Relaxed structures: amorphous SiO2/HfO2 with an oxide layer of 50% B and 50% Sn

Each slab has the added oxide between SiO2 below and HfO2 above. Learned potentials melted, quenched and relaxed it. DFT then relaxed only its middle, for up to 12 steps.

A slab (B4Hf24O110Si24Sn4), relaxed in r2SCAN:
166
Lattice="10.5 0 0 0 10.5 0 0 0 29" pbc="T T F"
O 7.251 0.693 5.28
O 0.292 7.362 5.311
O 4.544 0.043 5.364
O 1.915 9.595 5.435
O 9.718 9.804 5.396
O 3.735 7.748 5.505
O 0.119 4.393 5.728
O 5.562 2.706 5.753
Si 5.759 1.071 5.917
Si 0.486 8.895 5.88
Si 3.477 9.357 5.886
Si 8.717 0.44 6.012
O 9.642 1.796 6.01
O 4.323 5.068 6.01
Si 0.344 5.976 6.207
Si 3.5 6.407 6.467
Si 5.507 4.121 6.625
Si 10.071 3.192 6.722
O 1.92 6.02 6.685
O 6.832 5.11 6.757
O 9.479 6.137 7.137
O 5.866 0.78 7.513
O 8.721 3.647 7.487
O 0.529 8.757 7.514
O 3.595 9.379 7.514
O 8.28 10.356 7.483
Si 8.234 5.179 7.624
O 0.654 3.058 7.939
O 4.152 6.838 7.894
O 6.113 8.684 7.9
O 5.189 3.599 8.133
Si 6.819 10.139 8.166
Si 4.563 8.34 8.318
O 0.574 0.648 8.51
Si 0.458 9.596 8.886
O 7.781 5.813 9.04
Si 0.407 2.073 9.206
Si 5.581 3.522 9.678
O 7.107 10.421 9.725
O 9.602 9.364 9.75
O 9.419 1.934 9.901
O 7.186 3.317 9.87
O 4.531 8.452 9.932
O 1.64 9.232 9.946
O 9.788 4.351 10.095
O 5.026 4.948 10.215
O 1.484 2.392 10.349
O 7.49 8.021 10.405
Si 8.655 3.221 10.514
Si 7.904 6.489 10.499
Si 8.189 9.483 10.489
O 4.903 2.403 10.66
B 10.287 5.398 10.831
O 9.439 6.457 11.047
O 0.992 5.396 11.444
Si 4.561 8.331 11.545
O 6.995 5.742 11.607
Si 1.712 9.369 11.576
Si 5.406 5.422 11.707
Si 1.553 2.023 11.924
O 1.387 0.404 12.043
O 8.522 3.333 12.123
O 4.588 6.771 12.053
O 3.21 9.017 12.087
O 8.245 9.919 12.051
Si 4.529 2.64 12.234
O 0.722 8.285 12.236
O 5.764 9.094 12.284
O 2.939 2.618 12.463
O 5.091 4.137 12.671
O 0.451 2.8 12.806
Sn 0.832 6.514 13.091
Si 7.187 9.192 13.059
O 5.023 1.399 13.159
Si 9.596 3.503 13.341
O 7.671 7.719 13.461
O 9.848 5.138 13.742
O 2.365 6.067 14.223
O 6.974 10.1 14.41
B 4.952 1.317 14.537
O 9.084 2.669 14.595
O 10.249 7.575 14.616
O 1.308 9.385 14.639
O 7.275 5.075 14.808
B 0.013 8.969 14.77
Sn 8.454 6.609 14.879
O 9.53 9.807 15.133
O 4.426 0.141 15.176
O 5.356 2.347 15.281
O 4.38 8.14 15.813
Hf 9.433 1.173 15.861
Hf 3.308 6.33 15.874
Sn 6.055 9.254 15.908
Hf 2.764 9.554 15.891
O 0.829 1.533 16.125
Hf 6.488 3.811 16.093
O 7.275 7.655 16.292
O 4.713 4.925 16.476
O 2.036 7.758 16.645
O 7.742 2.093 16.731
O 9.603 6.51 17.224
O 2.389 5.362 17.425
O 7.473 4.758 17.522
O 6.254 10.197 17.663
O 2.461 10.38 17.658
O 9.686 0.441 17.872
Hf 1.093 1.664 18.078
O 5.515 2.963 18.138
Hf 0.886 6.647 18.085
Hf 7.733 6.587 18.112
O 10.473 3.25 18.229
Hf 3.898 4.135 18.277
Hf 7.028 1.786 18.516
O 2.733 2.65 18.523
O 5.765 7.374 18.787
O 3.457 7.73 19.098
O 0.722 8.418 19.084
O 8.146 8.405 19.096
B 4.517 6.89 19.177
Hf 9.639 9.697 19.399
Sn 9.448 4.247 19.537
Hf 6.245 9.299 19.499
Hf 2.598 9.508 19.469
O 8.106 2.829 19.678
O 4.383 5.612 19.652
O 0.568 5.594 19.763
O 4.452 10.32 19.85
O 7.696 0.232 19.893
O 0.967 0.386 19.877
O 8.152 5.744 19.894
O 2.637 4.301 21.566
O 6.136 4.299 21.564
O 9.633 4.302 21.567
O 6.135 9.548 21.565
O 2.638 9.552 21.564
O 9.633 9.551 21.562
O 2.637 1.578 21.759
O 6.135 1.575 21.76
O 9.635 1.578 21.759
O 2.635 6.827 21.758
O 6.135 6.824 21.759
O 9.635 6.826 21.759
Hf 0.885 0.464 22.046
Hf 7.885 0.461 22.05
Hf 4.384 5.71 22.048
Hf 4.385 0.461 22.05
Hf 0.884 5.712 22.05
Hf 7.884 5.71 22.05
Hf 6.136 3.046 23.148
Hf 9.636 3.046 23.15
Hf 2.636 8.297 23.146
Hf 6.136 8.294 23.148
Hf 9.636 8.297 23.146
Hf 2.637 3.047 23.15
O 0.885 4.34 23.523
O 4.386 4.338 23.521
O 7.883 4.337 23.522
O 0.884 9.59 23.516
O 4.385 9.587 23.522
O 7.886 9.588 23.521
O 0.885 1.899 23.574
O 4.385 1.897 23.577
O 7.886 1.897 23.576
O 0.885 7.15 23.574
O 4.384 7.146 23.573
O 7.885 7.147 23.575

A slab (B4Hf24O110Si24Sn4), relaxed in r2SCAN:
166
Lattice="10.5 0 0 0 10.5 0 0 0 29" pbc="T T F"
O 6.674 5.241 5.276
O 9.338 4.465 5.417
O 5.724 2.921 5.521
O 8.583 6.984 5.506
O 5.652 0.36 5.65
O 3.814 4.537 5.731
O 0.122 8.522 5.748
O 7.84 9.416 5.744
O 0.932 2.723 5.793
Si 8.158 5.497 5.906
O 5.369 8.294 5.896
O 1.144 0.239 5.991
Si 5.435 4.437 5.975
O 3.397 1.702 6.084
O 3.029 6.829 6.112
Si 9.041 8.372 6.162
Si 5.002 1.686 6.266
Si 6.322 9.556 6.31
Si 0.051 3.935 6.371
Si 1.845 1.586 6.493
O 1.177 5.092 6.593
O 2.973 9.179 6.638
Si 1.333 9.261 6.595
Si 2.759 5.348 6.694
Si 4.019 7.942 6.728
O 5.596 4.886 7.537
O 8.157 5.403 7.533
O 5.412 1.902 7.812
O 9.838 3.473 7.765
O 8.956 8.503 7.784
O 6.14 9.698 7.928
O 1.737 1.59 8.113
O 4.577 7.365 8.165
O 0.969 8.95 8.151
O 3.217 5.222 8.277
Si 8.679 4.283 8.584
Si 4.744 5.787 8.59
O 9.903 0.354 8.846
Si 9.995 9.21 8.796
O 7.448 3.324 9.042
Si 6.191 2.308 9.216
Si 0.763 1.157 9.325
Si 5.919 9.969 9.477
O 4.311 10.048 9.749
O 6.645 0.879 9.826
O 9.326 4.995 9.867
O 5.295 5.838 10.066
O 1.705 0.156 10.206
O 0.308 2.411 10.185
O 9.856 8.576 10.267
O 5.252 2.945 10.413
O 6.633 8.82 10.351
Si 3.054 9.983 10.739
O 2.771 8.486 11.284
Si 8.922 5.156 11.427
O 1.584 4.908 11.467
O 7.333 5.164 11.51
Si 5.878 5.804 11.564
Si 9.679 8.13 11.811
Sn 0.648 3.22 11.903
Si 4.905 3.196 11.984
O 9.585 6.525 11.954
Si 6.697 8.652 11.969
O 3.4 0.288 12.118
O 3.333 2.833 12.233
O 9.388 3.908 12.332
O 5.985 7.221 12.306
O 4.953 4.768 12.381
O 8.274 8.72 12.391
O 5.763 9.771 12.612
B 1.792 5.383 12.711
Si 2.085 8.142 12.717
O 0.505 8.557 12.663
O 1.157 1.63 12.929
Si 2.75 1.505 12.95
O 5.771 2.324 13.038
O 2.312 6.582 13.015
O 1.416 4.498 13.735
O 2.865 8.853 13.977
Sn 4.7 9.963 14.245
O 3.366 1.231 14.422
B 6.111 2.167 14.381
O 6.156 0.852 14.847
O 6.356 3.221 15.197
O 6.087 8.703 15.2
B 5.639 7.442 15.614
O 1.302 2.612 15.739
Sn 1.423 4.814 15.698
O 6.514 6.404 15.787
O 1.277 6.743 15.779
O 4.315 7.246 15.86
O 3.846 9.944 16.094
Hf 2.576 8.181 16.158
Hf 2.425 0.87 16.303
O 1.192 9.828 16.377
Hf 6.493 4.631 16.594
Hf 7.026 10.262 16.552
O 8.705 0.759 16.68
B 0.48 2.703 16.843
O 10.457 3.974 17.012
O 2.85 4.584 16.977
O 8.495 8.814 16.985
O 6.024 1.077 17.587
O 0.518 1.618 17.695
Hf 9.991 10.121 17.702
O 7.954 4.791 17.93
O 3.165 1.322 18.06
O 5.177 4.658 18.062
O 6.325 8.924 18.143
O 10.374 8.079 18.229
O 2.939 8.196 18.177
Hf 8.2 8.018 18.813
Hf 2.999 4.761 18.914
Hf 10.071 4.67 19.072
Hf 5.122 1.485 19.206
O 1.346 6.006 19.156
Hf 4.85 8.184 19.195
O 1.33 3.496 19.282
O 1.116 10.152 19.289
O 6.536 6.785 19.439
Hf 1.746 1.565 19.512
Hf 1.312 8.037 19.455
O 8.851 9.764 19.548
Sn 6.63 4.782 19.587
O 6.437 2.865 19.746
O 3.685 2.921 19.787
O 9.194 3.174 19.819
O 3.888 6.43 19.786
O 9.13 6.389 19.776
O 4.262 10.048 19.793
O 0.034 1.249 21.362
O 5.283 1.241 21.358
O 5.277 4.744 21.353
O 0.028 4.758 21.359
O 5.284 8.239 21.361
O 0.036 8.263 21.37
O 2.747 4.747 21.546
O 2.753 1.247 21.555
O 8.003 1.248 21.558
O 8 4.753 21.553
O 2.754 8.25 21.558
O 8.006 8.252 21.565
Hf 3.864 2.998 21.835
Hf 9.113 3.002 21.839
Hf 3.868 6.496 21.836
Hf 9.118 6.502 21.849
Hf 3.869 9.998 21.841
Hf 9.122 10.002 21.853
Hf 6.529 1.245 22.946
Hf 1.28 1.251 22.947
Hf 6.525 4.746 22.941
Hf 1.28 4.75 22.943
Hf 6.531 8.245 22.949
Hf 1.285 8.252 22.953
O 5.228 2.997 23.312
O 10.479 3.009 23.313
O 5.232 6.49 23.315
O 10.487 6.506 23.323
O 5.234 9.994 23.319
O 10.485 10.01 23.334
O 2.423 3.001 23.365
O 7.67 2.998 23.364
O 2.429 6.496 23.364
O 7.675 6.495 23.374
O 2.429 10.002 23.37
O 7.675 9.998 23.376

A slab (B4Hf24O110Si24Sn4), relaxed in r2SCAN:
166
Lattice="10.5 0 0 0 10.5 0 0 0 29" pbc="T T F"
O 9.456 5.36 5.268
O 6.75 5.894 5.289
O 4.896 7.964 5.263
O 4.37 0.25 5.564
O 1.628 4.806 5.65
O 0.571 7.324 5.564
O 4.18 5.397 5.721
O 2.514 9.02 5.665
Si 5.356 6.507 5.882
O 6.089 2.103 6.03
O 3.513 2.834 6.009
Si 0.357 5.767 6.003
Si 4.083 9.208 5.988
O 0.042 10.028 6.018
Si 8.049 5.33 6.094
Si 1.043 8.726 6.224
Si 3.06 4.377 6.322
Si 4.574 1.642 6.382
O 7.927 3.803 6.603
O 8.487 1.21 6.799
Si 7.349 2.369 7.011
Si 9.803 0.37 7.222
O 8.207 6.273 7.415
O 5.62 6.753 7.465
O 0.142 5.611 7.624
O 4.476 9.098 7.569
O 1.114 8.47 7.816
O 0.369 1.413 7.926
O 2.906 4.525 7.946
O 4.504 1.344 7.986
Si 4.758 7.742 8.402
O 9.441 9.755 8.35
O 6.78 2.412 8.547
Si 9.351 6.058 8.529
O 3.315 7.041 8.569
Si 0.017 8.71 8.974
Si 5.541 1.618 9.188
Si 2.976 5.594 9.164
O 9.64 7.421 9.319
Si 0.559 1.687 9.513
O 6.024 0.193 9.754
O 0.293 3.234 9.777
O 9.072 5.05 9.782
O 5.325 8.185 9.857
O 2.054 1.283 9.97
O 1.622 5.848 10.047
O 4.188 5.234 10.192
O 0.792 9.156 10.29
O 4.93 2.49 10.393
O 10.036 0.884 10.529
Si 5.251 9.6 10.65
Si 9.87 4.07 10.791
O 3.717 10.066 10.965
Si 2.618 0.68 11.366
Si 0.087 10.12 11.39
Si 1.436 5.992 11.658
Si 4.427 5.514 11.781
O 9.001 3.328 11.906
Si 4.664 2.569 11.984
O 0.537 4.623 11.953
O 5.748 6.389 12.043
O 8.12 6.968 12.089
O 5.978 9.58 12.093
O 3.205 1.9 12.249
O 0.4 7.116 12.195
O 9.463 9.297 12.181
O 1.366 0.12 12.268
O 2.935 6.055 12.286
O 4.671 4.082 12.504
B 6.838 6.98 12.68
Si 9.457 7.721 12.681
O 5.717 1.656 12.791
Si 5.73 0.126 13.323
Hf 9.944 3.6 13.701
O 6.679 7.581 13.876
O 4.424 10.191 14.174
O 7.064 0.098 14.276
O 9.359 7.863 14.295
O 9.399 5.221 14.535
O 9.087 2.205 14.709
O 1.256 3.244 14.782
O 2.499 6.474 15.037
Hf 7.711 8.809 15.073
Hf 7.604 1.627 15.826
O 6.877 3.526 15.847
Sn 2.273 4.737 15.936
O 5.428 1.369 16.02
O 3.502 3.131 15.99
Sn 1.695 1.714 16.196
Sn 9.557 6.287 16.174
B 2.745 7.168 16.23
O 6.007 8.8 16.185
Hf 4.405 9.903 16.162
O 8.699 10.3 16.226
O 3.083 8.462 16.332
B 4.44 2.173 16.711
O 0.282 7.728 16.653
O 8.229 7.739 16.862
O 0.542 4.984 16.976
O 0.866 0.157 17.098
O 3.378 1.072 17.084
O 2.775 6.274 17.338
Sn 6.561 4.388 17.54
O 8.511 5.033 17.47
O 5.703 6.276 17.634
Hf 9.902 9.271 17.581
O 8.379 2.164 17.769
O 1.094 2.638 17.835
O 4.986 2.717 17.908
Hf 6.534 8.335 18.13
Hf 9.89 3.744 18.295
O 5.179 9.942 18.291
O 7.977 9.6 18.689
O 0.911 8.121 19.065
Hf 1.588 6.083 19.194
Hf 1.269 1.113 19.346
Hf 4.702 1.138 19.326
Hf 8.361 0.952 19.449
B 2.129 8.676 19.412
O 2.487 9.975 19.355
O 10.166 10.375 19.351
O 6.288 4.472 19.506
O 3.139 4.998 19.607
O 10.451 5.059 19.574
Hf 4.919 5.878 19.55
O 6.518 1.694 19.886
O 3.01 2.059 19.911
O 9.968 2.331 19.877
O 6.202 7.56 19.904
O 3.023 7.681 19.868
O 1.273 1.073 21.546
O 4.783 1.073 21.547
O 1.273 6.324 21.546
O 4.78 6.324 21.548
O 8.274 6.321 21.549
O 8.274 1.072 21.55
O 1.272 3.597 21.738
O 4.775 3.598 21.74
O 8.272 3.596 21.746
O 1.275 8.848 21.738
O 4.777 8.848 21.741
O 8.275 8.847 21.744
Hf 3.025 2.484 22.029
Hf 6.524 2.481 22.035
Hf 10.022 2.482 22.032
Hf 3.026 7.734 22.03
Hf 6.526 7.731 22.034
Hf 10.024 7.733 22.031
Hf 1.274 5.068 23.128
Hf 4.775 5.068 23.13
Hf 8.274 5.067 23.133
Hf 1.276 10.318 23.128
Hf 4.778 10.318 23.13
Hf 8.277 10.317 23.133
O 3.026 1.11 23.498
O 6.525 1.108 23.509
O 10.025 1.11 23.505
O 3.023 6.36 23.5
O 6.524 6.358 23.507
O 10.023 6.36 23.504
O 3.023 3.92 23.554
O 6.522 3.917 23.56
O 10.025 3.919 23.557
O 3.026 9.17 23.555
O 6.526 9.167 23.559
O 10.028 9.169 23.556

A slab (B4Hf24O110Si24Sn4), relaxed in r2SCAN:
166
Lattice="10.5 0 0 0 10.5 0 0 0 29" pbc="T T F"
O 3.771 7.743 5.267
O 9.585 5.311 5.37
O 9.933 0.17 5.545
O 9.465 2.635 5.493
O 1.26 6.575 5.544
O 5.697 9.625 5.548
O 1.648 9.165 5.645
O 7.476 1.032 5.908
O 9.752 8.157 5.923
O 6.062 6.858 6.038
Si 2.315 7.725 5.963
Si 10.224 6.617 6.109
Si 5.131 8.196 6.054
O 4.958 1.707 6.244
Si 9.016 1.282 6.261
Si 9.757 3.975 6.299
Si 0.182 9.459 6.261
Si 6.038 0.501 6.37
O 5.662 4.224 6.612
O 0.708 3.971 7.016
Si 4.71 3.021 7.182
O 3.136 3.356 7.21
Si 5.891 5.716 7.212
O 8.655 4.036 7.487
O 2.402 7.455 7.573
O 4.741 8.423 7.625
O 9.818 6.382 7.68
O 0.458 9.829 7.837
O 6.136 0.165 7.93
O 9.345 1.273 7.882
Si 1.774 3.389 8.081
O 4.539 5.926 8.104
O 7.151 5.95 8.201
Si 8.667 5.42 8.321
Si 3.788 7.325 8.38
O 1.317 1.88 8.512
Si 0.189 0.711 8.671
O 5.104 2.772 8.727
Si 5.49 1.182 9.139
O 2.05 4.47 9.261
O 4.067 0.722 9.84
O 9.102 5.059 9.829
O 3.229 7.049 9.878
O 0.072 0.49 10.265
O 6.615 1.07 10.291
Si 2.324 5.716 10.278
O 0.867 6.267 10.667
O 9.069 7.381 10.874
Si 9.824 5.956 10.954
Si 3.85 0.359 11.426
O 7.829 9.551 11.485
Si 6.616 0.081 11.583
O 3.078 5.109 11.559
O 2.298 10.413 11.643
Si 0.674 0.139 11.745
O 5.135 9.824 11.656
Si 8.979 8.544 11.977
O 10.419 9.269 12.173
O 9.707 5.2 12.38
O 4.193 1.507 12.55
O 6.769 1.03 12.883
O 0.291 1.251 12.87
Si 2.944 5.274 13.148
O 8.572 7.799 13.35
O 7.295 5.05 13.422
O 1.895 6.472 13.511
Si 8.859 4.66 13.637
Si 5.397 1.389 13.685
O 2.293 3.909 13.685
O 4.395 5.54 13.78
O 9.158 3.095 13.882
Si 10.249 1.926 14.262
B 2.041 7.516 14.383
O 5.56 2.691 14.599
Sn 6.049 5.975 14.583
O 5.12 0.12 14.659
O 3.268 7.927 14.773
B 2.145 3.283 14.889
O 0.935 8.172 14.879
O 9.301 5.476 15.026
Sn 9.587 7.606 14.999
O 0.939 2.657 15.101
O 9.639 0.866 15.324
O 6.096 7.741 15.551
O 3.102 3.276 15.834
Hf 4.22 9.329 15.756
O 8.243 8.757 15.871
O 2.738 10.449 16.21
O 6.107 5.019 16.287
Hf 4.998 3.236 16.418
B 7.211 8.086 16.41
O 1.469 5.785 16.585
O 9.938 6.988 16.929
Hf 9.662 4.811 17.147
B 0.813 6.888 17.055
Sn 9.713 0.966 17.318
O 9.117 2.92 17.424
O 6.605 2.488 17.584
O 7.177 7.701 17.717
O 4.877 9.68 17.662
O 1.02 2.035 17.894
O 0.529 10.082 17.922
Hf 2.441 0.6 18.025
O 4.237 1.823 17.954
O 4.313 4.565 17.969
O 4.314 7.076 18.023
O 1.454 7.617 17.987
O 8.009 0.07 18.056
O 8.063 5.064 18.32
Sn 6.092 0.647 18.374
Hf 2.643 5.876 18.441
Hf 6.069 5.905 18.358
O 0.418 4.837 18.665
Hf 7.737 3.22 19.291
O 2.682 9.66 19.427
Hf 4.406 8.493 19.521
Hf 0.92 3.137 19.582
Hf 4.309 3.224 19.587
Hf 0.661 8.759 19.596
Hf 8.031 8.761 19.606
O 6.072 4.409 19.737
O 2.636 4.384 19.799
O 6.131 9.701 19.815
O 9.595 7.38 19.902
O 2.613 1.88 19.981
O 6.128 1.91 19.995
O 9.531 2.373 19.964
O 6.084 7.139 19.991
O 9.572 9.883 20.013
O 2.723 7.127 20.057
O 4.358 3.122 21.647
O 0.852 3.123 21.654
O 7.856 3.124 21.65
O 0.857 8.374 21.664
O 4.359 8.375 21.664
O 7.861 8.377 21.665
O 4.358 5.848 21.847
O 0.857 0.596 21.851
O 4.357 0.595 21.85
O 7.857 0.596 21.858
O 0.859 5.848 21.851
O 7.858 5.851 21.852
Hf 2.607 1.712 22.134
Hf 6.107 1.711 22.136
Hf 9.606 1.714 22.139
Hf 2.609 6.965 22.145
Hf 6.108 6.966 22.144
Hf 9.608 6.966 22.146
Hf 0.857 4.377 23.238
Hf 4.357 4.375 23.232
Hf 7.855 4.375 23.236
Hf 0.857 9.63 23.246
Hf 4.356 9.63 23.247
Hf 7.857 9.628 23.25
O 2.608 3.084 23.603
O 6.106 3.081 23.605
O 9.603 3.083 23.611
O 2.607 8.336 23.618
O 6.109 8.334 23.62
O 9.61 8.336 23.621
O 2.607 0.279 23.668
O 6.104 0.277 23.672
O 9.608 0.279 23.672
O 2.609 5.524 23.665
O 6.105 5.523 23.665
O 9.607 5.524 23.666

A slab (B4Hf24O110Si24Sn4), relaxed in r2SCAN:
166
Lattice="10.5 0 0 0 10.5 0 0 0 29" pbc="T T F"
O 0.125 0.099 5.217
O 0.422 7.996 5.275
O 2.744 9.601 5.424
O 8.546 9.056 5.521
O 8.246 1.367 5.642
Si 1.164 9.407 5.683
O 7.656 3.997 5.826
O 8.871 6.288 5.784
Si 9.131 0.048 5.924
Si 9.46 7.758 6.005
O 4.395 0.877 6.374
O 6.388 6.367 6.361
O 4.925 8.612 6.439
Si 7.792 2.586 6.631
Si 7.702 5.45 6.56
Si 3.871 9.848 6.609
O 3.899 6.18 7.081
Si 5.206 7.167 7.122
O 3.931 3.467 7.185
O 6.352 2.299 7.285
O 1.158 9.436 7.295
Si 4.771 2.083 7.417
O 9.624 7.905 7.64
O 9.299 10.493 7.553
O 8.867 2.793 7.842
Si 3.706 4.853 8.017
Si 10.282 9.322 8.101
O 7.91 5.144 8.166
O 3.472 9.816 8.197
O 2.251 5.004 8.716
O 5.641 7.363 8.687
O 4.45 1.598 8.93
Si 8.786 3.986 8.953
O 5.008 4.875 9.031
O 10.233 4.658 9.219
Si 3.493 0.357 9.393
O 2 0.869 9.659
O 10.181 9.459 9.707
Si 5.529 6.196 9.827
Si 1.179 4.844 9.899
O 8.194 3.604 10.403
O 6.937 6.34 10.626
O 4.022 10.062 10.716
O 1.569 3.61 10.798
O 1.246 6.122 10.928
Si 9.651 10.243 11.023
O 4.435 6.146 11.055
O 10.263 1.208 11.242
O 8.023 10.455 11.181
Sn 1.628 1.8 11.338
O 3.526 1.819 11.984
Si 8.255 3.582 12.024
Si 4.116 0.318 12.147
Si 7.193 6.424 12.221
O 10.178 9.321 12.254
Si 7.236 0.674 12.418
O 5.672 0.331 12.514
O 7.421 2.284 12.475
Si 1.556 6.2 12.518
O 9.756 3.595 12.642
O 8.377 7.423 12.604
O 7.531 4.898 12.67
Si 4.411 6.281 12.668
O 2.957 6.948 12.911
O 5.855 6.978 12.997
O 1.589 4.74 13.221
Si 9.728 8.098 13.166
O 0.375 6.987 13.257
O 3.095 10.166 13.274
O 1.314 2.134 13.482
Si 0.523 3.605 13.649
O 4.439 5.002 13.71
O 7.843 0.077 13.782
Sn 2.498 0.882 14.714
O 9.549 8.615 14.688
O 0.137 3.888 15.155
Si 4.428 4.789 15.309
O 4.407 0.893 15.362
Sn 7.979 0.57 15.618
O 9.83 1.092 15.554
B 5.049 2.037 15.637
O 4.275 3.188 15.669
O 8.398 4.378 15.683
B 7.357 5.205 15.837
O 5.987 4.957 15.885
O 6.432 2.043 16.014
O 1.346 10.184 15.986
B 9.824 4.477 16.11
O 3.26 5.645 16.075
O 1.475 1.981 16.187
B 0.465 0.87 16.309
O 10.318 5.934 16.316
O 7.557 6.503 16.311
Sn 9.139 7.748 16.331
O 7.621 9.325 16.468
Hf 1.653 6.139 17.3
O 10.101 3.814 17.484
O 0.245 8.04 17.576
O 0.203 0.739 17.812
O 8.102 0.917 17.896
O 2.725 7.813 17.909
O 5.608 0.706 18.125
O 2.744 0.83 18.128
O 2.311 4.367 18.116
O 5.644 7.886 18.068
Hf 1.573 9.584 18.134
Hf 1.426 2.531 18.159
Hf 6.755 2.461 18.173
O 7.552 4.346 18.192
Hf 6.864 6.259 18.34
O 8.272 7.827 18.286
Hf 6.753 9.565 18.41
O 5.116 2.863 19.226
O 0.11 5.926 19.193
O 5.179 5.801 19.311
Hf 9.32 4.261 19.354
Hf 4.142 0.802 19.522
Hf 9.402 0.796 19.5
Hf 4.093 7.795 19.473
Hf 3.755 4.385 19.589
Hf 9.732 7.671 19.616
O 0.017 2.569 19.67
O 0.116 9.539 19.66
O 7.967 2.475 19.918
O 2.761 9.506 19.904
O 5.23 9.521 19.868
O 2.715 2.562 19.982
O 8.104 6.077 20.006
O 2.795 6.161 20.046
O 8.012 9.736 19.998
O 3.931 0.82 21.628
O 9.184 0.821 21.639
O 3.932 4.327 21.633
O 9.183 4.324 21.64
O 3.931 7.82 21.63
O 9.184 7.818 21.639
O 1.405 0.82 21.826
O 6.656 0.821 21.829
O 1.402 4.324 21.82
O 6.657 4.322 21.83
O 1.401 7.818 21.826
O 6.655 7.822 21.832
Hf 2.521 2.573 22.107
Hf 7.774 2.571 22.12
Hf 2.522 6.071 22.112
Hf 7.774 6.073 22.123
Hf 2.519 9.569 22.109
Hf 7.772 9.572 22.122
Hf 5.182 0.82 23.214
Hf 10.439 0.82 23.22
Hf 5.185 4.322 23.217
Hf 10.44 4.321 23.221
Hf 5.181 7.821 23.218
Hf 10.437 7.819 23.224
O 1.086 2.574 23.637
O 3.889 2.572 23.582
O 6.33 2.571 23.641
O 9.143 2.571 23.594
O 1.086 6.066 23.644
O 3.887 6.08 23.591
O 6.329 6.07 23.645
O 9.141 6.077 23.6
O 1.087 9.568 23.643
O 3.888 9.573 23.582
O 6.33 9.572 23.645
O 9.145 9.573 23.593
